Relaxed structures: amorphous SiO2/HfO2 with an oxide layer of 75% Na and 25% La

Each slab has the added oxide between SiO2 below and HfO2 above. Learned potentials melted, quenched and relaxed it. DFT then relaxed only its middle, for up to 12 steps.

A slab (Hf24La2Na6O102Si24), relaxed in r2SCAN:
158
Lattice="10.5 0 0 0 10.5 0 0 0 28" pbc="T T F"
O 8.869 8.301 5.03
O 10.175 5.834 5.151
O 0.759 0.532 5.288
O 0.396 3.266 5.333
O 6.502 7.397 5.277
O 6.655 10.052 5.28
O 6.299 2.237 5.417
O 8.28 4 5.432
O 0.887 8.255 5.592
Si 10.03 7.358 5.718
Si 7.415 8.677 5.675
Si 9.808 4.388 5.826
O 5.803 4.938 5.829
Si 6.811 3.659 6.023
Si 0.844 1.93 6.138
Si 6.358 0.833 6.261
Si 0.954 9.727 6.273
Si 6.037 6.415 6.473
O 2.39 1.992 6.701
O 2.43 9.941 6.941
O 4.859 0.7 6.977
O 4.779 7.23 7.114
O 7.738 0.859 7.16
O 10.222 1.77 7.338
O 9.678 7.114 7.281
O 7.6 8.695 7.317
O 10.159 9.803 7.295
Si 3.263 0.778 7.412
O 9.866 4.404 7.441
O 6.827 3.411 7.62
O 7.197 6.24 7.631
Si 9.21 0.554 7.807
Si 8.287 7.394 8.049
O 2.878 5.903 8.182
O 4.265 3.652 8.439
Si 3.914 7.117 8.458
Si 5.863 3.388 8.895
O 3.315 8.55 8.886
O 3.4 1.146 8.989
Na 8.546 4.556 8.964
O 1.677 3.061 9.313
Si 1.601 6.081 9.285
O 8.842 0.591 9.39
Si 3.258 2.716 9.443
O 6.391 1.986 9.632
O 0.241 5.191 9.553
O 4.84 6.687 9.708
O 8.555 7.274 9.65
O 1.144 7.576 9.665
O 6.32 4.548 9.941
Si 2.192 8.778 10.072
O 1.411 10.161 10.239
Si 7.799 1.492 10.279
Si 1.165 4.13 10.393
O 2.299 5.304 10.633
O 8.607 2.82 10.773
Si 5.603 5.778 10.779
Na 9.806 9.471 10.875
O 3.504 2.747 11.028
Si 8.34 6.904 11.262
O 7.623 0.494 11.535
O 6.755 6.701 11.453
O 2.947 8.598 11.488
O 0.447 3.596 11.736
O 8.737 5.251 11.758
La 3.021 0.418 11.922
Si 9.29 3.729 11.95
O 4.712 5.203 11.95
O 5.212 1.28 12.205
O 9.043 7.865 12.247
Na 2.957 6.607 12.39
Si 6.449 0.41 12.671
O 5.98 9.379 12.835
La 4.661 3.377 13.21
O 9.168 3.103 13.431
O 4.576 7.368 13.83
O 2.828 1.801 13.852
O 6.956 1.144 14.037
Na 1.115 3.208 14.046
Na 7.96 6.389 14.038
Si 5.14 8.866 14.142
O 3.86 9.854 14.332
O 3.319 5.049 14.58
O 5.928 5.182 14.629
Si 4.612 6.08 14.829
O 10.042 0.38 14.861
Hf 8.642 1.718 14.876
O 6.171 8.873 15.36
Hf 3.281 0.859 15.588
O 3.872 2.701 16.146
O 8.764 3.111 16.336
O 4.243 6.666 16.313
O 1.153 3.356 16.413
Na 6.821 4.404 16.532
O 1.566 0.707 16.584
O 8.155 0.682 16.604
O 8.605 5.896 16.571
Hf 2.946 4.537 16.695
O 1.26 5.813 16.729
O 4.986 0.57 16.81
Hf 10.211 10.082 16.754
Hf 10.097 4.547 17.093
Hf 6.622 9.845 17.08
O 0.996 8.668 17.26
O 8.69 8.796 17.264
O 4.797 4.542 17.558
O 6.298 8.047 17.963
Hf 8.201 7.061 18.143
Hf 1.41 2.002 18.232
Hf 8.305 1.997 18.24
Hf 4.669 2.321 18.168
O 6.606 2.886 18.174
Hf 5.005 6.465 18.199
Hf 1.314 7.077 18.247
O 10.153 0.634 18.514
O 2.817 3.417 18.453
O 10.06 3.255 18.585
O 3.112 0.912 18.744
O 10.075 6.094 18.694
O 3.054 6.186 18.697
O 6.853 0.418 18.791
O 6.783 5.719 18.764
O 4.874 1.849 20.357
O 1.37 1.854 20.358
O 8.379 1.853 20.361
O 1.374 7.105 20.37
O 4.876 7.1 20.367
O 8.382 7.102 20.366
O 1.377 4.577 20.566
O 4.874 4.573 20.555
O 8.379 4.576 20.561
O 1.378 9.824 20.558
O 4.879 9.822 20.552
O 8.382 9.825 20.555
Hf 3.128 0.44 20.837
Hf 6.63 0.44 20.841
Hf 10.129 0.444 20.844
Hf 6.626 5.691 20.847
Hf 3.127 5.691 20.853
Hf 10.128 5.694 20.854
Hf 1.376 3.102 21.948
Hf 4.875 3.102 21.943
Hf 8.376 3.104 21.948
Hf 4.88 8.356 21.947
Hf 8.381 8.356 21.948
Hf 1.379 8.358 21.953
O 3.124 1.809 22.309
O 6.626 1.809 22.314
O 10.126 1.811 22.318
O 3.128 7.063 22.324
O 6.631 7.06 22.318
O 10.128 7.064 22.328
O 3.128 4.25 22.38
O 6.623 4.251 22.37
O 10.126 4.253 22.38
O 3.131 9.505 22.371
O 6.63 9.503 22.369
O 10.13 9.507 22.375

A slab (Hf24La2Na6O102Si24), relaxed in r2SCAN:
158
Lattice="10.5 0 0 0 10.5 0 0 0 28" pbc="T T F"
O 4.819 0.511 5.104
O 2.461 5.691 5.267
O 5.513 8.206 5.256
O 10.147 10.12 5.344
O 2.208 0.648 5.432
O 5.112 5.533 5.444
O 7.657 6.452 5.409
O 1.726 8.403 5.371
O 7.354 10.024 5.372
O 3.628 3.132 5.458
O 10.402 6.494 5.638
Si 5.764 9.775 5.699
Si 3.611 1.467 5.78
Si 6.106 6.777 5.848
Si 3.704 4.766 5.87
Si 1.471 6.856 5.905
Si 1.202 9.896 5.85
Si 8.765 9.824 6.188
Si 8.962 6.721 6.38
O 8.879 8.307 6.785
O 5.441 9.821 7.306
O 8.666 0.412 7.378
O 3.866 1.414 7.381
O 8.414 3.063 7.526
O 3.632 4.993 7.491
O 1.766 6.825 7.514
O 6.324 6.992 7.453
O 1.096 9.805 7.455
O 8.94 5.704 7.659
Si 5.03 0.634 8.198
O 6.371 1.542 8.248
Si 7.987 1.631 8.175
Si 3.048 6.274 8.336
Si 8.961 4.293 8.456
O 4.09 7.516 8.534
O 0.04 3.918 8.817
Si 5.591 6.885 8.873
Si 0.993 10.147 9.026
O 0.551 1.141 9.354
O 5.426 5.439 9.507
O 2.317 5.526 9.637
O 4.641 0.275 9.704
O 8.596 1.651 9.655
O 10.153 9.516 9.742
O 8.123 4.552 9.803
Na 8.923 7.658 9.794
O 2.314 9.611 9.838
Si 0.936 4.643 9.982
O 6.351 7.843 9.979
Si 9.652 0.575 10.346
Si 3.577 10.091 10.712
O 0.052 5.766 10.793
O 1.322 3.453 11.007
O 8.291 10.292 11.093
La 6.521 4.527 11.282
O 4.28 8.78 11.426
Si 5.702 7.923 11.503
O 10.369 1.176 11.724
Na 2.953 6.621 11.835
O 3.237 0.663 11.862
Si 0.53 2.58 12.129
O 5.385 6.468 12.079
O 0.5 7.827 12.298
Si 0.042 6.226 12.376
O 6.752 8.686 12.447
Si 7.843 9.91 12.556
O 9.803 3.463 12.73
O 8.997 6.241 12.895
Si 3.197 1.615 13.184
O 4.423 2.683 13.156
O 1.255 5.538 13.213
O 1.701 2.357 13.28
O 9.212 9.52 13.36
O 7.155 0.407 13.62
Si 0.117 8.741 13.595
O 7.325 3.688 13.737
O 1.209 9.843 13.915
Si 8.924 3.39 14.121
Na 5.181 9.792 14.353
O 3.2 0.761 14.55
O 9.166 1.947 14.785
Hf 5.612 3.143 14.811
O 10.38 7.7 14.846
Hf 8.554 6.466 14.928
O 9.476 4.598 15.061
La 1.838 4.736 15.317
O 7.871 8.6 15.301
Hf 8.319 0.193 15.362
O 4.329 4.485 15.452
Hf 1.457 0.464 15.561
O 5.416 1.37 15.579
O 6.722 6.246 15.818
O 10.107 10.191 16.102
O 1.331 2.427 16.493
O 6.566 3.512 16.684
O 1.432 6.462 16.802
O 9.124 6.63 16.84
O 5.645 9.159 16.794
O 1.854 9.438 16.752
Hf 10.473 8.188 16.986
O 7.58 0.908 17.088
Hf 7.224 7.939 17.135
Hf 5.462 0.469 17.31
Hf 5.572 5.241 17.324
O 3.694 5.011 17.988
O 8.815 8.737 18.024
O 3.63 0.67 18.086
Hf 0.647 2.685 18.345
O 9.261 2.971 18.254
Hf 7.341 2.687 18.389
O 6.232 6.793 18.377
Hf 2.365 6.333 18.581
Hf 2.521 9.619 18.65
O 3.524 7.957 18.67
O 0.909 8.033 18.95
Na 3.887 2.867 18.997
O 1.078 4.516 19.049
Na 8.947 5.837 18.96
Na 9.008 0.03 19.074
O 0.889 0.838 19.067
O 6.144 1.204 19.103
O 6.227 4.239 19.052
O 2.29 2.699 20.722
O 7.543 2.7 20.74
O 2.285 6.198 20.721
O 7.538 6.203 20.739
O 2.291 9.712 20.723
O 7.546 9.709 20.74
O 5.017 2.702 20.932
O 10.26 2.7 20.926
O 5.012 6.204 20.926
O 10.258 6.199 20.923
O 5.018 9.704 20.931
O 10.263 9.701 20.928
Hf 0.878 0.952 21.208
Hf 6.132 0.953 21.225
Hf 0.874 4.45 21.206
Hf 6.128 4.452 21.222
Hf 0.872 7.95 21.204
Hf 6.127 7.953 21.223
Hf 3.537 2.701 22.313
Hf 8.794 2.697 22.323
Hf 3.536 6.201 22.31
Hf 8.792 6.198 22.322
Hf 3.54 9.705 22.311
Hf 8.797 9.7 22.323
O 9.944 0.949 22.743
O 2.246 0.956 22.683
O 4.686 0.952 22.745
O 7.501 0.952 22.701
O 9.939 4.448 22.74
O 2.243 4.453 22.679
O 4.683 4.454 22.74
O 7.496 4.451 22.696
O 9.94 7.946 22.738
O 2.243 7.954 22.673
O 4.682 7.952 22.741
O 7.497 7.952 22.696

A slab (Hf24La2Na6O102Si24), relaxed in r2SCAN:
158
Lattice="10.5 0 0 0 10.5 0 0 0 28" pbc="T T F"
O 3.666 2.724 5.149
O 3.032 5.545 5.072
O 1.016 7.548 5.107
O 10.329 9.98 5.298
O 8.821 7.913 5.373
O 4.324 0.111 5.534
O 6.169 8.656 5.497
O 1.853 0.997 5.68
O 6.963 6.157 5.737
O 3.54 8.05 5.735
O 9.912 2.078 5.794
Si 3.625 4.202 5.839
Si 2.386 6.914 5.754
Si 10.304 8.427 5.776
Si 3.38 1.358 6.001
Si 7.364 7.682 6.041
Si 0.332 0.782 6.116
Si 4.714 9.126 6.078
O 7.902 3.769 6.226
O 5.187 4.408 6.206
O 10.488 4.592 6.518
Si 6.7 4.818 6.583
Si 9.413 3.357 6.661
O 2.556 3.998 7.062
O 1.871 6.428 7.238
O 10.494 8.426 7.406
Si 1.29 4.928 7.474
O 3.558 1.579 7.608
O 7.48 7.823 7.64
O 0.295 0.471 7.719
O 4.841 9.188 7.68
O 9.469 2.91 8.222
O 6.757 5.049 8.194
Si 10.331 9.633 8.495
O 4.723 3.605 8.822
O 8.762 9.803 8.878
Si 4.244 2.033 8.981
O 0.835 4.596 9.015
Si 7.795 8.516 9.031
O 5.419 0.885 9.161
Si 5.113 9.786 9.151
Si 10.403 3.267 9.527
Si 5.993 4.385 9.484
O 6.44 9.018 9.759
O 0.708 9.323 9.779
O 8.665 7.413 9.858
O 3.812 9.456 10.029
O 0.859 2.175 10.135
O 3.228 1.944 10.163
O 6.598 3.19 10.395
O 5.827 5.642 10.581
O 9.42 3.762 10.721
Na 1.846 5.524 10.992
Si 2.052 1.624 11.292
Si 9.023 7.335 11.428
Si 0.675 9.456 11.396
Si 3.467 9.472 11.637
O 2.02 8.643 11.838
O 0.775 0.496 11.854
O 9.791 5.979 11.88
O 9.84 8.642 11.895
Si 6.371 2.991 12.009
O 3.172 0.499 12.095
Si 6.482 5.944 12.064
O 7.553 7.203 12.107
Si 9.193 4.42 12.168
O 2.211 2.916 12.303
O 7.451 4.522 12.304
O 4.593 8.649 12.366
O 4.874 3.451 12.467
Na 6.641 9.432 12.531
O 7.018 1.683 12.555
O 2.888 5.345 12.975
Si 3.345 3.796 13.137
O 5.743 6.075 13.425
O 9.745 3.922 13.532
Na 0.786 5.455 14.233
La 3.958 7.362 14.199
Na 1.39 0.194 14.287
Na 4.74 0.934 14.634
La 8.192 1.035 14.617
O 3.264 3.385 14.696
O 6.526 9.694 14.734
Na 7.763 6.167 14.789
O 3.066 9.338 14.839
O 9.857 9.802 14.758
O 6.446 2.628 15.295
O 8.235 7.74 16.349
O 9.023 2.256 16.427
O 4.766 5.216 16.44
O 4.715 7.845 16.42
O 1.258 7.864 16.425
O 1.134 5.161 16.46
Hf 2.993 4.039 16.649
Hf 6.508 9.111 16.647
Hf 9.984 9.084 16.585
O 8.213 4.891 16.689
O 8.195 10.327 16.747
O 1.244 10.414 16.661
O 4.776 10.403 16.733
Hf 6.323 3.8 16.812
Hf 2.967 9.22 16.816
O 1.486 2.716 17.062
Hf 10.109 3.774 17.155
O 4.34 2.784 17.35
Hf 4.766 6.536 18.102
Hf 8.21 6.497 18.082
Hf 1.228 6.594 18.064
Hf 1.12 1.127 18.228
Hf 8.365 1.22 18.19
O 6.698 2.376 18.192
O 6.499 7.641 18.23
O 9.956 7.609 18.234
Hf 4.963 1.134 18.254
O 2.993 7.718 18.316
O 2.971 5.126 18.479
O 3.003 0.191 18.586
O 6.407 5.145 18.604
O 10.029 5.143 18.629
O 10.016 10.349 18.564
O 6.563 10.373 18.642
O 10.006 2.448 18.683
O 1.252 1.056 20.285
O 4.76 1.058 20.28
O 8.262 1.052 20.289
O 1.249 6.304 20.285
O 4.758 6.303 20.281
O 8.254 6.303 20.285
O 1.253 3.779 20.473
O 4.756 3.782 20.474
O 8.253 3.775 20.474
O 1.257 9.031 20.476
O 4.761 9.033 20.465
O 8.263 9.028 20.476
Hf 3.003 4.899 20.767
Hf 6.507 4.9 20.768
Hf 10.002 4.898 20.767
Hf 3.01 10.151 20.763
Hf 6.513 10.151 20.763
Hf 10.01 10.151 20.774
Hf 1.255 2.315 21.866
Hf 4.757 2.316 21.863
Hf 8.255 2.314 21.869
Hf 1.254 7.565 21.865
Hf 4.757 7.568 21.858
Hf 8.256 7.563 21.867
O 3.011 1.027 22.23
O 6.507 1.027 22.232
O 10.01 1.026 22.246
O 3.005 6.279 22.231
O 6.507 6.277 22.237
O 10.004 6.274 22.237
O 3.004 3.468 22.294
O 6.505 3.468 22.298
O 10.004 3.466 22.294
O 3.01 8.718 22.288
O 6.505 8.719 22.288
O 10.007 8.716 22.301

A slab (Hf24La2Na6O102Si24), relaxed in r2SCAN:
158
Lattice="10.5 0 0 0 10.5 0 0 0 29" pbc="T T F"
O 9.397 2.346 5.486
O 0.727 4.237 5.519
O 8.346 4.826 5.493
Si 9.644 3.925 5.888
O 1.41 1.772 5.956
O 10.32 10.194 5.977
O 6.551 6.678 6.099
O 3.377 3.662 6.163
Si 10.37 1.303 6.272
Si 1.814 3.294 6.366
O 2.364 9.515 6.481
Si 7.235 5.285 6.609
O 4.699 8.564 6.705
O 6.019 4.172 6.754
Si 0.819 9.331 6.932
O 4.219 6.012 7.024
Si 4.443 4.417 7.147
Si 5.361 7.169 7.091
O 0.429 7.787 7.26
O 9.6 4.135 7.475
Si 3.451 9.07 7.609
O 9.992 1.498 7.853
O 1.483 3.366 7.964
O 7.773 5.666 8.119
O 2.749 7.837 8.447
O 0.869 9.965 8.432
Si 0.24 4.218 8.593
Si 1.226 7.245 8.608
O 5.928 7.349 8.619
O 4.053 10.207 8.612
O 4.112 3.984 8.672
O 0.948 5.666 8.705
Si 10.428 0.563 9.107
Si 7.221 6.659 9.298
O 8.991 0.044 9.669
Na 7.763 3.51 9.652
O 6.343 0.482 9.849
O 8.245 7.746 9.911
Si 4.708 0.299 9.983
O 10.148 3.632 9.952
O 0.684 7.737 10.018
O 4.184 1.84 10.234
Si 3.697 3.403 10.175
O 0.742 1.279 10.282
O 6.889 5.554 10.433
Si 7.742 0.348 10.671
O 2.131 3.418 10.657
Si 0.69 2.768 10.919
O 4.384 9.745 11.143
O 4.365 4.418 11.221
O 8.064 1.792 11.362
Si 8.509 8.223 11.491
Si 0.845 7.72 11.654
O 7.624 9.589 11.695
O 4.289 7.071 11.781
O 2.14 8.668 11.947
Si 7.348 5.513 12.023
O 9.982 8.65 11.983
O 8.334 4.248 12.101
Si 3.756 8.596 12.176
O 10.425 2.732 12.33
O 8.034 6.929 12.312
Si 4.491 5.565 12.398
O 0.763 6.39 12.441
Si 8.758 2.728 12.577
O 6.034 5.335 12.888
O 4.133 9.032 13.642
O 3.594 5.347 13.689
O 8.425 2.341 14.028
O 2.797 2.845 14.137
Na 10.469 5.13 14.149
La 3.464 0.675 14.7
Na 7.032 9.91 14.684
O 7.969 7.931 14.822
Si 3.124 4.244 14.857
Na 10.32 1.762 15.248
La 10.213 8.69 15.173
Na 3.993 7.562 15.358
O 1.834 4.986 15.514
O 8.537 5.451 15.506
O 1.545 10.271 15.531
O 5.42 0.522 15.63
Na 6.785 2.683 15.577
O 5.865 6.284 15.611
Si 7.445 6.663 15.626
O 9.016 10.405 15.626
O 4.246 4.075 16.036
O 3.631 9.229 17.218
O 3.392 1.29 17.287
O 10.471 4.043 17.32
O 0.059 6.642 17.265
O 7.552 6.881 17.293
O 0.085 1.292 17.43
O 7.157 1.463 17.437
O 7.053 4.229 17.397
Hf 5.271 5.279 17.365
O 3.459 6.397 17.369
O 10.497 9.24 17.42
O 7.008 9.411 17.397
Hf 1.618 5.337 17.523
Hf 5.32 0.022 17.581
Hf 1.757 10.422 17.61
Hf 8.761 0.036 17.669
Hf 8.853 5.212 17.672
O 1.991 3.741 18.728
O 5.052 3.734 18.754
Hf 3.516 2.454 18.927
Hf 0.042 2.631 18.886
Hf 7.006 2.748 18.905
Hf 3.586 7.866 18.852
Hf 7.05 8 18.934
Hf 0.03 7.868 18.951
O 1.849 8.969 19.069
O 8.79 3.754 19.15
O 5.412 6.468 19.151
O 5.261 9.013 19.156
O 8.791 9.039 19.183
O 5.29 1.238 19.31
O 1.724 6.449 19.334
O 1.787 1.21 19.369
O 8.854 1.267 19.371
O 8.886 6.45 19.371
O 0.057 2.364 21.007
O 3.563 2.36 21.004
O 7.063 2.362 21.005
O 0.055 7.615 21.019
O 3.562 7.612 21.017
O 7.063 7.614 21.018
O 0.065 5.088 21.212
O 3.565 5.087 21.208
O 7.066 5.087 21.21
O 0.063 10.336 21.205
O 3.564 10.333 21.202
O 7.065 10.334 21.205
Hf 1.814 0.949 21.488
Hf 5.316 0.948 21.488
Hf 8.813 0.952 21.49
Hf 1.814 6.201 21.502
Hf 5.316 6.2 21.501
Hf 8.814 6.205 21.505
Hf 0.065 3.612 22.594
Hf 3.565 3.611 22.591
Hf 7.066 3.611 22.593
Hf 0.063 8.868 22.6
Hf 3.564 8.867 22.597
Hf 7.064 8.866 22.599
O 1.813 2.318 22.959
O 5.314 2.317 22.96
O 8.813 2.319 22.965
O 1.818 4.759 23.025
O 5.315 4.758 23.023
O 8.816 4.76 23.026
O 1.811 7.572 22.972
O 5.313 7.571 22.973
O 8.811 7.572 22.98
O 1.815 10.014 23.019
O 5.313 10.014 23.02
O 8.814 10.015 23.022

A slab (Hf24La2Na6O102Si24), relaxed in r2SCAN:
158
Lattice="10.5 0 0 0 10.5 0 0 0 28" pbc="T T F"
O 6.332 1.3 5.032
O 9.19 0.723 5.052
O 3.861 0.31 5.195
O 1.359 10.039 5.278
O 3.289 8.157 5.459
O 3.444 5.372 5.611
Si 7.74 1.018 5.806
Si 2.856 9.693 5.841
Si 10.483 0.13 5.923
Si 4.929 1.329 5.885
O 4.402 2.863 5.965
Si 3.821 6.833 6.238
O 5.456 6.79 6.255
O 7.414 4.981 6.524
O 1.947 3.514 6.611
Si 3.469 4.04 6.561
O 8.003 7.577 6.621
O 7.447 10.14 6.588
O 0.426 1.409 6.794
O 7.867 2.301 6.793
O 9.841 3.925 6.759
O 9.927 9.384 6.797
Si 6.879 6.454 6.949
Si 0.567 2.962 7.185
Si 8.284 3.799 7.22
Si 8.409 9.022 7.226
O 5.157 0.792 7.419
O 3.045 9.826 7.471
O 3.082 6.84 7.716
O 3.98 4.497 8.066
O 5.314 8.679 8.239
Si 4.472 10.071 8.245
O 6.716 6.516 8.569
O 0.556 2.949 8.803
O 8.104 3.951 8.812
O 8.279 9.181 8.818
Si 3.491 5.914 8.961
Na 4.871 2.683 9.096
Si 5.849 7.575 9.382
O 3.769 0.071 9.627
O 4.702 6.526 9.808
O 1.111 0.693 10.016
O 2.388 6.094 10.14
Si 0.583 2.221 10.226
O 6.698 2.143 10.254
Si 8.058 3.163 10.257
O 1.834 8.665 10.282
Si 8.28 8.582 10.398
Si 2.324 10.216 10.429
O 9.466 2.268 10.569
O 9.1 7.245 10.606
O 6.634 8.27 10.567
Si 2.499 7.441 11.161
O 1.616 2.92 11.274
O 4.343 2.681 11.447
O 7.968 4.26 11.358
Si 5.744 1.79 11.615
O 8.574 9.698 11.561
O 5.365 0.219 11.745
O 3.907 8.194 11.65
O 2.768 10.445 11.969
Si 4.197 9.701 12.35
Si 2.923 3.048 12.35
La 9.143 5.868 12.498
O 1.685 6.907 12.481
Na 9.16 1.452 12.632
O 6.767 2.285 12.728
O 3.033 4.659 12.773
Si 8.768 9.394 13.231
O 9.05 7.832 13.463
Si 2.052 5.686 13.603
O 2.827 2.21 13.659
O 10.04 10.248 13.74
O 7.108 4.965 13.834
Si 7.274 3.35 13.862
O 0.651 4.93 13.947
O 4.423 9.508 13.894
O 7.434 9.912 14.007
O 8.874 3.122 14.06
Na 0.557 8.255 14.472
Na 1.578 0.632 14.661
O 2.647 6.44 14.902
O 6.303 2.86 15.038
Na 3.995 3.263 15.246
O 6.474 7.402 15.228
Hf 5.9 9.299 15.229
Hf 10.076 3.99 15.571
O 9.224 5.952 15.731
Na 9.108 0.485 15.77
Hf 6.958 5.685 15.817
O 0.261 2.122 16.051
O 5.82 0.446 16.344
O 1.636 9.105 16.304
O 4.459 8.616 16.607
O 8.221 3.744 16.725
O 5.337 4.836 16.658
Hf 2.88 7.471 16.705
Hf 6.433 2.334 16.935
O 8.499 8.964 16.894
O 0.867 4.289 17.115
Hf 9.322 7.182 17.414
O 4.511 2.475 17.515
O 0.929 7.053 17.505
O 7.564 6.173 17.749
O 7.7 1.227 17.885
Hf 0.856 2.15 17.999
O 2.25 0.705 18.083
O 3.189 5.906 18.053
Hf 1.121 9.498 18.208
O 10.204 0.498 18.264
Hf 4.45 4.275 18.386
La 4.511 10.352 18.357
Hf 8.294 4.464 18.638
Hf 8.242 10.005 18.613
Hf 1.284 5.376 18.744
O 6.399 3.631 18.928
O 9.789 5.779 18.897
O 2.817 8.615 18.875
O 9.889 3.205 19.023
O 2.578 3.555 18.98
O 9.84 8.57 19.009
O 6.471 9.171 19.016
O 1.121 1.719 20.607
O 4.617 1.72 20.609
O 8.12 1.719 20.608
O 1.121 6.97 20.612
O 4.618 6.969 20.613
O 8.117 6.971 20.612
O 1.118 4.241 20.8
O 4.619 4.241 20.805
O 8.119 4.241 20.803
O 1.118 9.491 20.803
O 4.621 9.493 20.802
O 8.117 9.491 20.806
Hf 2.868 3.123 21.093
Hf 6.368 3.124 21.093
Hf 9.868 3.123 21.093
Hf 2.869 8.373 21.096
Hf 6.367 8.372 21.099
Hf 9.868 8.373 21.097
Hf 1.119 0.458 22.189
Hf 4.62 0.458 22.19
Hf 8.119 0.456 22.191
Hf 1.119 5.707 22.191
Hf 4.618 5.707 22.194
Hf 8.119 5.707 22.192
O 2.867 1.747 22.566
O 6.369 1.741 22.56
O 9.868 1.743 22.562
O 2.866 4.556 22.62
O 6.37 4.552 22.622
O 9.869 4.554 22.62
O 2.868 6.997 22.568
O 6.365 6.992 22.568
O 9.869 6.994 22.566
O 2.87 9.807 22.619
O 6.368 9.801 22.627
O 9.869 9.803 22.623

A slab (Hf24La2Na6O102Si24), relaxed in r2SCAN:
158
Lattice="10.5 0 0 0 10.5 0 0 0 28" pbc="T T F"
O 3.067 4.83 5.034
O 4.667 7.1 5.102
O 5.625 4.54 5.154
O 2.52 8.545 5.229
O 5.421 1.825 5.415
O 1.335 2.779 5.444
Si 4.436 5.567 5.548
O 4.965 9.688 5.547
O 0.708 10.421 5.487
O 0.04 7.7 5.564
O 9.241 5.176 5.675
Si 4.02 8.399 5.839
O 3.071 0.876 5.935
O 7.597 3.036 5.913
Si 1.106 8.886 5.947
Si 1.522 1.25 6.05
Si 5.995 3.208 6.019
Si 2.011 4.146 6.076
Si 4.64 0.647 6.181
Si 10.241 6.297 6.342
O 1.077 5.396 6.53
Si 8.636 4.002 6.644
O 4.352 5.691 7.169
O 9.753 3.099 7.385
O 2.792 3.655 7.429
O 5.402 3.393 7.543
O 3.855 8.33 7.468
O 1.115 1.322 7.595
O 1.316 8.785 7.573
O 5.012 0.699 7.765
O 7.817 4.798 7.8
O 9.558 6.74 7.761
Si 4.153 4.334 8.028
Si 10.461 2.067 8.403
Na 6.326 8.522 8.479
Si 2.661 8.774 8.491
Si 8.626 5.834 8.73
O 3.026 10.201 9.085
O 9.28 1.201 9.183
Si 4.526 0.359 9.328
O 4.162 4.771 9.54
O 2.473 7.584 9.545
O 0.835 2.689 9.631
O 7.551 6.751 9.557
O 9.576 5.081 9.79
O 5.467 9.777 9.972
O 4.314 1.728 10.206
Si 8.868 1.078 10.773
O 1.27 0.286 10.971
Si 1.025 1.913 11.05
Si 4.334 5.1 11.111
Si 2.096 7.253 11.077
O 7.419 1.714 11.162
Si 7.198 6.633 11.175
O 0.53 6.819 11.158
Si 9.991 5.563 11.295
O 5.776 5.893 11.334
O 8.844 10.027 11.292
O 3.134 6.107 11.565
O 9.992 1.882 11.668
Si 3.932 2.062 11.793
O 7.1 8.111 11.783
O 2.263 2.486 11.892
O 4.305 3.751 11.915
O 8.493 5.966 11.918
O 2.413 8.563 11.961
Na 4.994 9.114 12.049
O 0.156 4.452 12.2
O 3.537 0.396 12.312
Si 2.076 10.152 12.253
Si 8.004 9.279 12.498
Si 6.802 1.494 12.679
O 5.269 1.902 12.876
O 6.85 10.364 12.963
O 7.811 2.182 13.717
O 1.363 10.301 13.655
Na 9.963 0.826 13.814
O 8.853 8.871 13.775
Hf 0.582 4.754 14.12
O 0.054 6.567 14.301
O 2.367 4.214 14.588
O 6.315 7.78 14.674
Na 3.189 0.449 14.804
Na 0.484 8.678 14.781
La 8.314 6.528 15.137
O 9.521 4.163 15.172
Na 7.409 9.983 15.268
Hf 8.095 2.774 15.644
La 4.208 3.766 15.621
O 9.518 1.301 16.024
O 6.727 4.363 15.97
O 6.591 1.452 16.11
Hf 5.138 7.877 16.197
O 3.7 9.305 16.221
O 3.911 6.297 16.288
O 3.253 1.749 16.626
O 9.912 6.213 17.073
O 6.7 6.72 17.199
O 10.321 9.352 17.211
O 6.454 9.461 17.319
O 2.994 4.216 17.599
O 8.374 3.209 17.703
Hf 10.124 0.775 17.801
Hf 6.423 1.056 17.984
O 0.713 2.713 18.092
O 5.472 2.881 18.149
Hf 6.648 4.556 18.056
Hf 3.189 9.531 18.125
Hf 10.035 4.421 18.228
Hf 3.182 6.17 18.152
O 1.957 7.939 18.216
Hf 2.824 2.399 18.341
Hf 10.388 7.684 18.326
O 4.532 7.986 18.4
O 1.641 0.417 18.709
Hf 6.713 8.053 18.709
O 4.624 0.432 18.814
O 8.336 0.62 18.754
O 8.342 5.364 18.928
O 4.987 5.516 18.878
O 1.168 5.638 18.855
O 8.58 8.08 18.977
O 3.121 4.188 20.443
O 6.621 4.189 20.441
O 10.124 4.19 20.441
O 3.121 9.438 20.44
O 6.622 9.439 20.438
O 10.123 9.44 20.439
O 3.123 1.466 20.635
O 6.622 1.465 20.634
O 10.124 1.467 20.634
O 3.123 6.714 20.638
O 6.624 6.715 20.634
O 10.123 6.716 20.635
Hf 1.372 0.353 20.924
Hf 4.872 0.352 20.923
Hf 8.373 0.353 20.923
Hf 1.372 5.602 20.926
Hf 4.872 5.602 20.926
Hf 8.373 5.602 20.925
Hf 3.123 2.937 22.025
Hf 6.623 2.937 22.024
Hf 10.123 2.938 22.024
Hf 3.124 8.188 22.025
Hf 6.623 8.188 22.022
Hf 10.123 8.189 22.024
O 1.374 1.79 22.449
O 4.873 1.792 22.448
O 8.372 1.79 22.447
O 1.37 4.233 22.401
O 4.872 4.234 22.4
O 8.372 4.231 22.397
O 1.373 7.041 22.45
O 4.874 7.043 22.448
O 8.373 7.041 22.449
O 1.37 9.483 22.398
O 4.873 9.483 22.397
O 8.371 9.482 22.395
